Relaxed surfaces of Zr2Ta2GaB6 (R-3m)

Miller indices refer to the conventional cell with roughly a = 3.1 Å, c = 43.9 Å. A slab's termination, or an adsorbate's site, needn't be the most stable one. Unless it was free, the lattice is the bulk crystal's, which may come from another functional.

A (0001) slab (6 B, 1 Ga, 2 Ta and 2 Zr atoms), relaxed in r2SCAN with the first 5 atoms held:
11
Lattice="3.12 0 0 -1.56 2.702 0 0 0 27.4991" pbc="T T F"
B 0 1.801 12.648
B 1.56 0.901 12.659
Zr 0 0 14.45
B 1.56 0.901 16.242
B 0 1.801 16.237
Ta 0 0 7.512
B 0 1.801 9.05
B 1.56 0.901 9.05
Zr 0 0 10.846
Ta 0 0 17.804
Ga 1.56 0.901 19.974
